Relaxed structures from a DFT study of C2 adsorbed on Al/Sc-terminated Al3Sc(111) precovered with 13.8 Al per nm²

They can include metastable forms and reference structures, such as a clean host or a free molecule. Learned potentials proposed many of the starting structures, and made any amorphous part.

A slab (Al64C2Sc16), relaxed in rev-vdW-DF2 with the first 32 atoms held:
82
Lattice="11.5808 0 0 -5.7904 10.0292 0 0 0 25" pbc="T T F"
Sc 0 0 6
Al 2.895 0 6
Sc 5.79 0 6
Al 8.686 0 6
Al -1.448 2.507 6
Al 1.448 2.507 6
Al 4.343 2.507 6
Al 7.238 2.507 6
Sc -2.895 5.015 6
Al 0 5.015 6
Sc 2.895 5.015 6
Al 5.79 5.015 6
Al -4.343 7.522 6
Al -1.448 7.522 6
Al 1.448 7.522 6
Al 4.343 7.522 6
Al 1.448 0.836 8.364
Al 4.343 0.836 8.364
Al 7.238 0.836 8.364
Al 10.133 0.836 8.364
Sc 0 3.343 8.364
Al 2.895 3.343 8.364
Sc 5.79 3.343 8.364
Al 8.686 3.343 8.364
Al -1.448 5.85 8.364
Al 1.448 5.85 8.364
Al 4.343 5.85 8.364
Al 7.238 5.85 8.364
Sc -2.895 8.358 8.364
Al 0 8.358 8.364
Sc 2.895 8.358 8.364
Al 5.79 8.358 8.364
Al -0.001 1.684 10.747
Al 5.785 1.695 10.746
Sc 8.67 1.666 10.726
Al 1.428 4.176 10.737
Al 4.35 4.183 10.733
Al 2.889 6.697 10.734
Sc 5.796 6.69 10.73
Al -4.329 9.195 10.737
Al -1.466 9.187 10.747
Al 1.448 9.18 10.737
Al 4.334 9.192 10.729
Sc 2.901 1.689 10.779
Al -1.459 4.174 10.753
Al 7.214 4.172 10.752
Al -2.897 6.694 10.754
Sc -0.01 6.682 10.758
Sc -0.006 10.008 13.043
Sc 0.005 0.006 13.057
Sc 2.862 5.007 13.058
Al 5.757 5.041 13.141
Sc 8.637 4.996 13.106
Al 4.324 7.547 13.102
Al 1.417 2.522 13.189
Al 7.226 2.482 13.153
Al 10.113 2.487 13.154
Al -0.032 4.997 13.189
Al -1.483 7.509 13.22
Al 1.436 7.515 13.197
Al 7.226 7.536 13.155
Al -2.884 10.027 13.21
Al 2.894 10.005 13.159
Al 4.346 2.527 13.252
Al 4.24 6.018 15.389
Al 10.173 0.811 15.526
Al 1.535 0.918 15.535
Al 8.784 3.192 15.521
Al 1.396 5.852 15.545
Al -0.045 8.267 15.545
Al 5.774 8.348 15.484
Al 7.35 0.615 15.586
Al 4.309 0.681 15.57
Al 5.981 2.836 15.604
Al 2.986 3.375 15.638
Al -1.465 5.81 15.566
Al 7.213 5.903 15.585
Al 0.127 3.334 15.71
Al -2.884 8.262 15.715
Al 2.9 8.318 15.793
C 5.781 4.807 16.506
C 4.612 4.226 16.568

A slab (Al64C2Sc16), relaxed in rev-vdW-DF2 with the first 32 atoms held:
82
Lattice="11.5808 0 0 -5.7904 10.0292 0 0 0 25" pbc="T T F"
Sc 0 0 6
Al 2.895 0 6
Sc 5.79 0 6
Al 8.686 0 6
Al -1.448 2.507 6
Al 1.448 2.507 6
Al 4.343 2.507 6
Al 7.238 2.507 6
Sc -2.895 5.015 6
Al 0 5.015 6
Sc 2.895 5.015 6
Al 5.79 5.015 6
Al -4.343 7.522 6
Al -1.448 7.522 6
Al 1.448 7.522 6
Al 4.343 7.522 6
Al 1.448 0.836 8.364
Al 4.343 0.836 8.364
Al 7.238 0.836 8.364
Al 10.133 0.836 8.364
Sc 0 3.343 8.364
Al 2.895 3.343 8.364
Sc 5.79 3.343 8.364
Al 8.686 3.343 8.364
Al -1.448 5.85 8.364
Al 1.448 5.85 8.364
Al 4.343 5.85 8.364
Al 7.238 5.85 8.364
Sc -2.895 8.358 8.364
Al 0 8.358 8.364
Sc 2.895 8.358 8.364
Al 5.79 8.358 8.364
Al 0.003 1.698 10.723
Sc 2.893 1.664 10.743
Al 5.781 1.698 10.727
Sc 8.685 1.68 10.737
Al -1.445 4.182 10.728
Al 7.228 4.178 10.732
Al -2.9 6.692 10.745
Sc 5.794 6.695 10.742
Al -4.336 9.189 10.726
Al -1.462 9.193 10.73
Al 1.452 9.191 10.721
Al 4.323 9.185 10.726
Al 1.449 4.188 10.789
Al 4.324 4.191 10.78
Sc -0.011 6.699 10.753
Al 2.889 6.687 10.791
Sc 5.778 0.016 13.005
Sc 11.573 0.008 13.002
Al -1.436 2.503 13.146
Al -0.027 4.986 13.123
Al 5.799 4.98 13.113
Sc 8.678 5.003 13.07
Al 2.888 10.02 13.135
Al 2.887 0.004 13.199
Al 1.435 2.506 13.163
Al 4.348 2.506 13.177
Al 7.234 2.494 13.168
Al -4.341 7.527 13.216
Al -1.471 7.534 13.219
Al 1.412 7.565 13.189
Al 4.353 7.55 13.185
Sc 2.88 5.059 13.3
Al 1.406 0.748 15.521
Al 7.313 0.679 15.498
Al 10.066 0.694 15.477
Al 4.382 0.789 15.538
Al 2.844 2.965 15.523
Al 8.704 3.204 15.549
Al 0.935 5.787 15.516
Al 4.792 5.838 15.47
Al -0.082 8.393 15.545
Al 5.814 8.372 15.527
Al -0.104 3.147 15.588
Al 5.969 3.15 15.631
Al -1.614 5.939 15.601
Al 7.353 5.88 15.626
Al 2.935 8.154 15.635
Al -2.894 8.415 15.806
C 2.941 4.862 15.853
C 2.843 6.19 16.066

A slab (Al64C2Sc16), relaxed in rev-vdW-DF2 with the first 32 atoms held:
82
Lattice="11.5808 0 0 -5.7904 10.0292 0 0 0 25" pbc="T T F"
Sc 0 0 6
Al 2.895 0 6
Sc 5.79 0 6
Al 8.686 0 6
Al -1.448 2.507 6
Al 1.448 2.507 6
Al 4.343 2.507 6
Al 7.238 2.507 6
Sc -2.895 5.015 6
Al 0 5.015 6
Sc 2.895 5.015 6
Al 5.79 5.015 6
Al -4.343 7.522 6
Al -1.448 7.522 6
Al 1.448 7.522 6
Al 4.343 7.522 6
Al 1.448 0.836 8.364
Al 4.343 0.836 8.364
Al 7.238 0.836 8.364
Al 10.133 0.836 8.364
Sc 0 3.343 8.364
Al 2.895 3.343 8.364
Sc 5.79 3.343 8.364
Al 8.686 3.343 8.364
Al -1.448 5.85 8.364
Al 1.448 5.85 8.364
Al 4.343 5.85 8.364
Al 7.238 5.85 8.364
Sc -2.895 8.358 8.364
Al 0 8.358 8.364
Sc 2.895 8.358 8.364
Al 5.79 8.358 8.364
Al -0.004 1.682 10.73
Al -1.441 4.175 10.717
Al 1.437 4.178 10.73
Al 4.35 4.174 10.723
Al 7.212 4.162 10.723
Al -2.893 6.717 10.723
Al 2.883 6.708 10.723
Sc 5.779 6.692 10.725
Al -4.335 9.19 10.722
Al 4.318 9.193 10.723
Sc 2.883 1.679 10.763
Al 5.78 1.66 10.809
Sc 8.686 1.679 10.752
Sc -0.006 6.682 10.752
Al -1.442 9.208 10.809
Al 1.423 9.208 10.795
Sc 2.891 5.035 13.015
Sc 8.674 5.021 12.973
Sc 5.773 10.022 13.015
Al 5.794 4.992 13.131
Al -4.321 7.53 13.131
Al -1.445 2.518 13.186
Al 1.431 2.517 13.224
Al 7.25 2.532 13.19
Al 4.335 2.563 13.165
Al -0.009 5.006 13.185
Al -1.462 7.5 13.19
Al 1.464 7.521 13.154
Al 4.343 7.522 13.157
Al -2.946 10.008 13.165
Al 2.905 10.015 13.153
Sc 5.756 0.02 13.412
Al 7.232 5.853 15.37
Al 3.895 1.097 15.538
Al 8.691 3.372 15.476
Al 4.503 5.715 15.515
Al -1.47 5.833 15.476
Al 5.992 8.287 15.516
Al 1.347 0.828 15.569
Al 7.786 0.816 15.617
Al 10.326 0.883 15.557
Al 2.85 3.437 15.569
Al 1.497 5.659 15.557
Al 0.295 7.897 15.621
Al 3.18 8.196 15.634
Al 5.87 2.919 15.657
Al -2.478 8.504 15.658
Al -0.005 3.344 15.764
C 5.855 0.781 15.954
C -0.639 9.588 15.957

A slab (Al64C2Sc16), relaxed in rev-vdW-DF2 with the first 32 atoms held:
82
Lattice="11.5808 0 0 -5.7904 10.0292 0 0 0 25" pbc="T T F"
Sc 0 0 6
Al 2.895 0 6
Sc 5.79 0 6
Al 8.686 0 6
Al -1.448 2.507 6
Al 1.448 2.507 6
Al 4.343 2.507 6
Al 7.238 2.507 6
Sc -2.895 5.015 6
Al 0 5.015 6
Sc 2.895 5.015 6
Al 5.79 5.015 6
Al -4.343 7.522 6
Al -1.448 7.522 6
Al 1.448 7.522 6
Al 4.343 7.522 6
Al 1.448 0.836 8.364
Al 4.343 0.836 8.364
Al 7.238 0.836 8.364
Al 10.133 0.836 8.364
Sc 0 3.343 8.364
Al 2.895 3.343 8.364
Sc 5.79 3.343 8.364
Al 8.686 3.343 8.364
Al -1.448 5.85 8.364
Al 1.448 5.85 8.364
Al 4.343 5.85 8.364
Al 7.238 5.85 8.364
Sc -2.895 8.358 8.364
Al 0 8.358 8.364
Sc 2.895 8.358 8.364
Al 5.79 8.358 8.364
Al -0.005 1.688 10.737
Sc 2.886 1.668 10.74
Al 5.788 1.697 10.739
Sc 8.687 1.671 10.733
Al -1.447 4.184 10.732
Al 1.43 4.18 10.742
Al 4.338 4.176 10.732
Al 7.224 4.173 10.736
Al -2.897 6.706 10.741
Al 2.89 6.7 10.74
Sc 5.788 6.687 10.743
Al -4.346 9.197 10.734
Al 1.446 9.2 10.749
Al 4.332 9.194 10.739
Sc -0.006 6.699 10.77
Al -1.465 9.194 10.753
Sc -2.899 5.029 13.044
Sc 11.567 0.015 13.067
Sc 5.774 0.052 13.06
Sc 2.871 5.022 13.059
Al 5.782 4.981 13.146
Al 2.884 0.02 13.18
Al 8.674 0.012 13.185
Al -1.449 2.523 13.152
Al 1.439 2.506 13.176
Al 4.337 2.533 13.155
Al 7.22 2.535 13.163
Al -0.012 5.002 13.184
Al 4.326 7.538 13.162
Al -4.347 7.552 13.159
Al -1.453 7.552 13.245
Al 1.436 7.556 13.24
Al 3.976 6.102 15.439
Al 7.564 6.082 15.414
Al 1.505 0.821 15.539
Al 4.364 1.023 15.537
Al 7.191 1.051 15.544
Al 2.793 3.299 15.506
Al 8.719 3.345 15.509
Al 5.693 8.457 15.523
Al 10.04 0.855 15.566
Al -1.354 5.928 15.6
Al 1.328 5.864 15.615
Al -0.001 8.463 15.649
Al 0.002 3.274 15.682
Al 5.76 3.481 15.728
Al -2.696 8.536 15.749
Al 2.712 8.566 15.831
C 5.807 6.68 16.404
C 5.742 5.36 16.464

A slab (Al64C2Sc16), relaxed in rev-vdW-DF2 with the first 32 atoms held:
82
Lattice="11.5808 0 0 -5.7904 10.0292 0 0 0 25" pbc="T T F"
Sc 0 0 6
Al 2.895 0 6
Sc 5.79 0 6
Al 8.686 0 6
Al -1.448 2.507 6
Al 1.448 2.507 6
Al 4.343 2.507 6
Al 7.238 2.507 6
Sc -2.895 5.015 6
Al 0 5.015 6
Sc 2.895 5.015 6
Al 5.79 5.015 6
Al -4.343 7.522 6
Al -1.448 7.522 6
Al 1.448 7.522 6
Al 4.343 7.522 6
Al 1.448 0.836 8.364
Al 4.343 0.836 8.364
Al 7.238 0.836 8.364
Al 10.133 0.836 8.364
Sc 0 3.343 8.364
Al 2.895 3.343 8.364
Sc 5.79 3.343 8.364
Al 8.686 3.343 8.364
Al -1.448 5.85 8.364
Al 1.448 5.85 8.364
Al 4.343 5.85 8.364
Al 7.238 5.85 8.364
Sc -2.895 8.358 8.364
Al 0 8.358 8.364
Sc 2.895 8.358 8.364
Al 5.79 8.358 8.364
Al -0.004 1.688 10.735
Sc 2.891 1.674 10.747
Al 5.79 1.687 10.737
Al -1.442 4.175 10.716
Al 1.432 4.174 10.735
Al 4.357 4.181 10.726
Al 7.216 4.171 10.738
Al -2.899 6.71 10.738
Sc 5.777 6.694 10.732
Al -4.338 9.18 10.726
Al -1.461 9.186 10.737
Al 1.448 9.193 10.729
Sc 8.683 1.677 10.771
Sc -0.007 6.686 10.771
Al 2.882 6.698 10.752
Al 4.326 9.199 10.752
Sc 2.903 5.005 13.044
Sc -5.778 10.028 13.044
Sc 5.782 0.005 13.051
Al 1.452 2.505 13.135
Sc -2.851 4.989 13.092
Al 5.807 5.005 13.141
Al -4.326 7.513 13.141
Al 10.086 2.447 13.245
Al 4.35 2.512 13.164
Al 7.21 2.494 13.212
Al 0.029 5.085 13.245
Al 1.471 7.528 13.226
Al 4.359 7.512 13.195
Al -1.45 7.553 13.211
Al -2.896 10.02 13.164
Al 2.902 10.006 13.225
C -1.337 4.115 14.53
C -2.429 4.746 15.427
Al 7.344 5.791 15.436
Al 1.48 0.828 15.493
Al 4.276 0.874 15.542
Al 2.917 3.318 15.494
Al 4.406 5.867 15.526
Al 5.808 8.295 15.525
Al 7.192 0.719 15.555
Al 10.153 0.747 15.605
Al 0.161 3.247 15.613
Al 1.536 5.877 15.605
Al 0.078 8.457 15.556
Al 8.448 2.948 15.722
Al 5.698 3.285 15.67
Al -1.222 6.253 15.721
Al 2.972 8.313 15.687
Al -2.889 8.466 15.669
